Relaxed structures from a DFT study of cyclo[CH2CH2CH2CH2CH2CH2CHCH] adsorbed on Ir(111)

They can include metastable forms and reference structures, such as a clean host or a free molecule. Learned potentials proposed many of the starting structures, and made any amorphous part.

A slab (C8H14Ir96), relaxed in rev-vdW-DF2 with the first 64 atoms held:
118
Lattice="10.9144 0 0 -5.4572 9.4522 0 0 0 30" pbc="T T F"
Ir 1.364 0.788 6
Ir 4.093 0.788 6
Ir 6.822 0.788 6
Ir 9.55 0.788 6
Ir 0 3.151 6
Ir 2.729 3.151 6
Ir 5.457 3.151 6
Ir 8.186 3.151 6
Ir -1.364 5.514 6
Ir 1.364 5.514 6
Ir 4.093 5.514 6
Ir 6.822 5.514 6
Ir -2.729 7.877 6
Ir 0 7.877 6
Ir 2.729 7.877 6
Ir 5.457 7.877 6
Ir 0 0 8.228
Ir 2.729 0 8.228
Ir 5.457 0 8.228
Ir 8.186 0 8.228
Ir -1.364 2.363 8.228
Ir 1.364 2.363 8.228
Ir 4.093 2.363 8.228
Ir 6.822 2.363 8.228
Ir -2.729 4.726 8.228
Ir 0 4.726 8.228
Ir 2.729 4.726 8.228
Ir 5.457 4.726 8.228
Ir -4.093 7.089 8.228
Ir -1.364 7.089 8.228
Ir 1.364 7.089 8.228
Ir 4.093 7.089 8.228
Ir 0 1.575 10.456
Ir 2.729 1.575 10.456
Ir 5.457 1.575 10.456
Ir 8.186 1.575 10.456
Ir -1.364 3.938 10.456
Ir 1.364 3.938 10.456
Ir 4.093 3.938 10.456
Ir 6.822 3.938 10.456
Ir -2.729 6.301 10.456
Ir 0 6.301 10.456
Ir 2.729 6.301 10.456
Ir 5.457 6.301 10.456
Ir -4.093 8.665 10.456
Ir -1.364 8.665 10.456
Ir 1.364 8.665 10.456
Ir 4.093 8.665 10.456
Ir 1.364 0.788 12.684
Ir 4.093 0.788 12.684
Ir 6.822 0.788 12.684
Ir 9.55 0.788 12.684
Ir 0 3.151 12.684
Ir 2.729 3.151 12.684
Ir 5.457 3.151 12.684
Ir 8.186 3.151 12.684
Ir -1.364 5.514 12.684
Ir 1.364 5.514 12.684
Ir 4.093 5.514 12.684
Ir 6.822 5.514 12.684
Ir -2.729 7.877 12.684
Ir 0 7.877 12.684
Ir 2.729 7.877 12.684
Ir 5.457 7.877 12.684
Ir 0 -0.001 14.896
Ir 5.468 0 14.899
Ir 8.193 0.014 14.917
Ir 1.364 2.364 14.897
Ir 4.101 2.363 14.902
Ir 6.842 2.356 14.909
Ir 9.549 2.362 14.921
Ir -2.71 4.709 14.909
Ir -0.006 4.713 14.916
Ir 2.726 4.726 14.897
Ir 5.465 4.722 14.902
Ir -4.088 7.081 14.901
Ir -1.358 7.08 14.9
Ir 1.368 7.088 14.903
Ir 4.09 7.093 14.899
Ir -2.722 9.449 14.898
Ir 0.049 1.547 17.064
Ir 2.745 1.569 17.083
Ir 5.459 1.562 17.081
Ir 1.384 3.931 17.078
Ir 4.095 3.935 17.082
Ir 6.795 3.95 17.062
Ir -2.719 6.304 17.078
Ir 0.009 6.301 17.087
Ir 2.735 6.296 17.08
Ir 5.46 6.3 17.082
Ir 4.109 8.649 17.074
Ir -4.078 8.651 17.081
Ir -1.351 8.657 17.081
Ir 1.365 8.655 17.085
Ir 8.197 1.584 17.198
Ir -1.365 3.923 17.194
C 8.456 2.124 19.279
C -1.608 3.368 19.269
H -0.568 3.118 19.531
H 7.422 2.354 19.589
H 7.926 5.003 19.607
H 10.024 0.706 19.725
H 8.387 0.054 19.884
C 9.003 0.946 20.084
C -2.112 4.544 20.105
H -1.332 5.325 20.134
H -0.067 2.368 21.331
H 7.518 3.471 21.479
C 8.369 4.171 21.534
C 9.069 1.16 21.613
H 9.363 0.188 22.041
H 8.056 1.364 22.003
H 7.965 5.087 21.997
C -0.856 2.24 22.091
C -1.47 3.603 22.462
H -0.656 4.341 22.57
H -0.329 1.869 22.985
H -1.926 3.508 23.463

A slab (C8H14Ir96), relaxed in rev-vdW-DF2 with the first 64 atoms held:
118
Lattice="10.9144 0 0 -5.4572 9.4522 0 0 0 30" pbc="T T F"
Ir 1.364 0.788 6
Ir 4.093 0.788 6
Ir 6.822 0.788 6
Ir 9.55 0.788 6
Ir 0 3.151 6
Ir 2.729 3.151 6
Ir 5.457 3.151 6
Ir 8.186 3.151 6
Ir -1.364 5.514 6
Ir 1.364 5.514 6
Ir 4.093 5.514 6
Ir 6.822 5.514 6
Ir -2.729 7.877 6
Ir 0 7.877 6
Ir 2.729 7.877 6
Ir 5.457 7.877 6
Ir 0 0 8.228
Ir 2.729 0 8.228
Ir 5.457 0 8.228
Ir 8.186 0 8.228
Ir -1.364 2.363 8.228
Ir 1.364 2.363 8.228
Ir 4.093 2.363 8.228
Ir 6.822 2.363 8.228
Ir -2.729 4.726 8.228
Ir 0 4.726 8.228
Ir 2.729 4.726 8.228
Ir 5.457 4.726 8.228
Ir -4.093 7.089 8.228
Ir -1.364 7.089 8.228
Ir 1.364 7.089 8.228
Ir 4.093 7.089 8.228
Ir 0 1.575 10.456
Ir 2.729 1.575 10.456
Ir 5.457 1.575 10.456
Ir 8.186 1.575 10.456
Ir -1.364 3.938 10.456
Ir 1.364 3.938 10.456
Ir 4.093 3.938 10.456
Ir 6.822 3.938 10.456
Ir -2.729 6.301 10.456
Ir 0 6.301 10.456
Ir 2.729 6.301 10.456
Ir 5.457 6.301 10.456
Ir -4.093 8.665 10.456
Ir -1.364 8.665 10.456
Ir 1.364 8.665 10.456
Ir 4.093 8.665 10.456
Ir 1.364 0.788 12.684
Ir 4.093 0.788 12.684
Ir 6.822 0.788 12.684
Ir 9.55 0.788 12.684
Ir 0 3.151 12.684
Ir 2.729 3.151 12.684
Ir 5.457 3.151 12.684
Ir 8.186 3.151 12.684
Ir -1.364 5.514 12.684
Ir 1.364 5.514 12.684
Ir 4.093 5.514 12.684
Ir 6.822 5.514 12.684
Ir -2.729 7.877 12.684
Ir 0 7.877 12.684
Ir 2.729 7.877 12.684
Ir 5.457 7.877 12.684
Ir 0.002 0.004 14.903
Ir 8.194 0.007 14.9
Ir -1.359 2.38 14.918
Ir 1.361 2.366 14.895
Ir 4.097 2.362 14.897
Ir 6.832 2.366 14.893
Ir -2.713 4.714 14.919
Ir -0.018 4.708 14.935
Ir 2.727 4.724 14.901
Ir 5.461 4.726 14.899
Ir -4.088 7.082 14.901
Ir -1.36 7.078 14.894
Ir 1.364 7.081 14.901
Ir 4.095 7.087 14.893
Ir 0.004 9.45 14.898
Ir -2.725 9.451 14.897
Ir 0.027 1.549 17.069
Ir 2.746 1.567 17.081
Ir 5.467 1.567 17.08
Ir 8.179 1.561 17.068
Ir 1.402 3.928 17.08
Ir 4.105 3.931 17.084
Ir 6.81 3.926 17.072
Ir -2.732 6.313 17.067
Ir 0.021 6.317 17.07
Ir 2.744 6.297 17.08
Ir 5.463 6.298 17.081
Ir -4.079 8.655 17.081
Ir -1.353 8.666 17.079
Ir 1.379 8.662 17.086
Ir 4.103 8.653 17.08
Ir -1.346 3.938 17.38
H -0.175 1.483 19.541
C -1.423 3.22 19.462
C -1.523 4.643 19.454
H -0.367 6.471 19.521
H 8.548 2.665 19.574
H -2.534 5.06 19.564
H 0.71 2.99 19.792
C -0.237 2.48 20.031
H 0.532 5.027 19.994
C -0.454 5.508 20.068
C -0.801 5.82 21.535
C -0.337 2.254 21.552
H -1.656 6.518 21.558
H 0.396 1.473 21.814
H 9.583 1.838 21.794
H 0.054 6.357 21.981
H -2.101 4.162 22.061
H 0.919 3.907 22.177
C -0.07 3.485 22.433
C -1.142 4.594 22.395
H -1.324 4.957 23.419
H 0.024 3.121 23.468

A slab (C8H14Ir96), relaxed in rev-vdW-DF2 with the first 64 atoms held:
118
Lattice="10.9144 0 0 -5.4572 9.4522 0 0 0 30" pbc="T T F"
Ir 1.364 0.788 6
Ir 4.093 0.788 6
Ir 6.822 0.788 6
Ir 9.55 0.788 6
Ir 0 3.151 6
Ir 2.729 3.151 6
Ir 5.457 3.151 6
Ir 8.186 3.151 6
Ir -1.364 5.514 6
Ir 1.364 5.514 6
Ir 4.093 5.514 6
Ir 6.822 5.514 6
Ir -2.729 7.877 6
Ir 0 7.877 6
Ir 2.729 7.877 6
Ir 5.457 7.877 6
Ir 0 0 8.228
Ir 2.729 0 8.228
Ir 5.457 0 8.228
Ir 8.186 0 8.228
Ir -1.364 2.363 8.228
Ir 1.364 2.363 8.228
Ir 4.093 2.363 8.228
Ir 6.822 2.363 8.228
Ir -2.729 4.726 8.228
Ir 0 4.726 8.228
Ir 2.729 4.726 8.228
Ir 5.457 4.726 8.228
Ir -4.093 7.089 8.228
Ir -1.364 7.089 8.228
Ir 1.364 7.089 8.228
Ir 4.093 7.089 8.228
Ir 0 1.575 10.456
Ir 2.729 1.575 10.456
Ir 5.457 1.575 10.456
Ir 8.186 1.575 10.456
Ir -1.364 3.938 10.456
Ir 1.364 3.938 10.456
Ir 4.093 3.938 10.456
Ir 6.822 3.938 10.456
Ir -2.729 6.301 10.456
Ir 0 6.301 10.456
Ir 2.729 6.301 10.456
Ir 5.457 6.301 10.456
Ir -4.093 8.665 10.456
Ir -1.364 8.665 10.456
Ir 1.364 8.665 10.456
Ir 4.093 8.665 10.456
Ir 1.364 0.788 12.684
Ir 4.093 0.788 12.684
Ir 6.822 0.788 12.684
Ir 9.55 0.788 12.684
Ir 0 3.151 12.684
Ir 2.729 3.151 12.684
Ir 5.457 3.151 12.684
Ir 8.186 3.151 12.684
Ir -1.364 5.514 12.684
Ir 1.364 5.514 12.684
Ir 4.093 5.514 12.684
Ir 6.822 5.514 12.684
Ir -2.729 7.877 12.684
Ir 0 7.877 12.684
Ir 2.729 7.877 12.684
Ir 5.457 7.877 12.684
Ir 2.741 0.004 14.898
Ir -1.361 2.359 14.896
Ir 1.375 2.364 14.896
Ir 4.098 2.379 14.915
Ir 6.821 2.363 14.898
Ir 0.008 4.727 14.898
Ir 2.739 4.726 14.919
Ir 5.446 4.717 14.907
Ir 8.185 4.724 14.901
Ir -1.354 7.09 14.9
Ir 1.379 7.078 14.918
Ir 4.084 7.071 14.912
Ir 6.821 7.082 14.897
Ir 2.731 9.443 14.9
Ir 5.459 9.443 14.899
Ir 0.005 9.451 14.906
Ir 0.01 1.561 17.081
Ir 2.738 1.559 17.073
Ir 5.481 1.563 17.083
Ir 8.197 1.57 17.082
Ir -1.361 3.929 17.08
Ir 1.331 3.918 17.064
Ir 6.839 3.927 17.082
Ir -2.707 6.296 17.081
Ir 0.006 6.293 17.081
Ir 5.509 6.309 17.061
Ir -4.076 8.66 17.081
Ir -1.351 8.659 17.082
Ir 1.378 8.662 17.084
Ir 4.106 8.67 17.076
Ir 4.093 3.941 17.197
Ir 2.758 6.285 17.207
C 3.749 4.41 19.281
C 3.106 5.774 19.284
H 3.232 2.317 19.571
H 4.788 4.457 19.647
H 2.062 5.723 19.64
H 3.606 7.861 19.621
H 1.889 3.442 19.802
H 4.962 6.743 19.811
C 2.973 3.308 19.993
C 3.878 6.864 20.016
C 3.233 3.24 21.507
C 3.632 6.894 21.534
H 4.291 2.965 21.673
H 2.575 7.16 21.717
H 2.635 2.398 21.894
H 4.229 7.732 21.934
H 1.933 4.907 21.994
H 4.942 5.22 21.972
C 2.907 4.499 22.32
C 3.974 5.621 22.32
H 2.752 4.177 23.362
H 4.145 5.926 23.365

A slab (C8H14Ir96), relaxed in rev-vdW-DF2 with the first 64 atoms held:
118
Lattice="10.9144 0 0 -5.4572 9.4522 0 0 0 30" pbc="T T F"
Ir 1.364 0.788 6
Ir 4.093 0.788 6
Ir 6.822 0.788 6
Ir 9.55 0.788 6
Ir 0 3.151 6
Ir 2.729 3.151 6
Ir 5.457 3.151 6
Ir 8.186 3.151 6
Ir -1.364 5.514 6
Ir 1.364 5.514 6
Ir 4.093 5.514 6
Ir 6.822 5.514 6
Ir -2.729 7.877 6
Ir 0 7.877 6
Ir 2.729 7.877 6
Ir 5.457 7.877 6
Ir 0 0 8.228
Ir 2.729 0 8.228
Ir 5.457 0 8.228
Ir 8.186 0 8.228
Ir -1.364 2.363 8.228
Ir 1.364 2.363 8.228
Ir 4.093 2.363 8.228
Ir 6.822 2.363 8.228
Ir -2.729 4.726 8.228
Ir 0 4.726 8.228
Ir 2.729 4.726 8.228
Ir 5.457 4.726 8.228
Ir -4.093 7.089 8.228
Ir -1.364 7.089 8.228
Ir 1.364 7.089 8.228
Ir 4.093 7.089 8.228
Ir 0 1.575 10.456
Ir 2.729 1.575 10.456
Ir 5.457 1.575 10.456
Ir 8.186 1.575 10.456
Ir -1.364 3.938 10.456
Ir 1.364 3.938 10.456
Ir 4.093 3.938 10.456
Ir 6.822 3.938 10.456
Ir -2.729 6.301 10.456
Ir 0 6.301 10.456
Ir 2.729 6.301 10.456
Ir 5.457 6.301 10.456
Ir -4.093 8.665 10.456
Ir -1.364 8.665 10.456
Ir 1.364 8.665 10.456
Ir 4.093 8.665 10.456
Ir 1.364 0.788 12.684
Ir 4.093 0.788 12.684
Ir 6.822 0.788 12.684
Ir 9.55 0.788 12.684
Ir 0 3.151 12.684
Ir 2.729 3.151 12.684
Ir 5.457 3.151 12.684
Ir 8.186 3.151 12.684
Ir -1.364 5.514 12.684
Ir 1.364 5.514 12.684
Ir 4.093 5.514 12.684
Ir 6.822 5.514 12.684
Ir -2.729 7.877 12.684
Ir 0 7.877 12.684
Ir 2.729 7.877 12.684
Ir 5.457 7.877 12.684
Ir 0.007 0 14.899
Ir 2.73 0.002 14.901
Ir -1.351 2.362 14.896
Ir 1.368 2.383 14.931
Ir 4.089 2.363 14.895
Ir 6.825 2.36 14.898
Ir -2.718 4.723 14.902
Ir 0.017 4.716 14.916
Ir 2.713 4.712 14.926
Ir 5.453 4.723 14.901
Ir -4.089 7.088 14.892
Ir -1.357 7.082 14.903
Ir 1.371 7.078 14.895
Ir 4.095 7.08 14.899
Ir 0.003 9.449 14.898
Ir 2.733 9.448 14.896
Ir -0.003 1.55 17.074
Ir 2.754 1.542 17.073
Ir 5.472 1.565 17.084
Ir 8.192 1.561 17.077
Ir -1.373 3.929 17.067
Ir 4.132 3.929 17.068
Ir 6.837 3.928 17.08
Ir -2.723 6.298 17.083
Ir 0.01 6.315 17.073
Ir 2.739 6.315 17.075
Ir 5.474 6.297 17.077
Ir -4.079 8.652 17.081
Ir -1.349 8.654 17.084
Ir 1.379 8.66 17.081
Ir 4.106 8.655 17.089
Ir 1.381 3.923 17.374
C 2.026 3.611 19.443
C 0.726 4.197 19.448
H 2.053 2.526 19.624
H -1.404 3.774 19.613
H 4.157 4.027 19.599
H 0.695 5.278 19.646
H -0.34 2.369 19.834
H 3.097 5.425 19.874
C -0.434 3.451 20.046
C 3.192 4.339 20.052
C -0.471 3.688 21.57
C 3.242 4.051 21.567
H 3.497 2.989 21.726
H -0.724 4.746 21.766
H 1.211 2.366 21.941
H -1.307 3.093 21.973
H 4.08 4.635 21.983
H 1.562 5.359 21.989
C 0.821 3.325 22.325
C 1.954 4.389 22.34
H 0.535 3.122 23.369
H 2.245 4.558 23.389
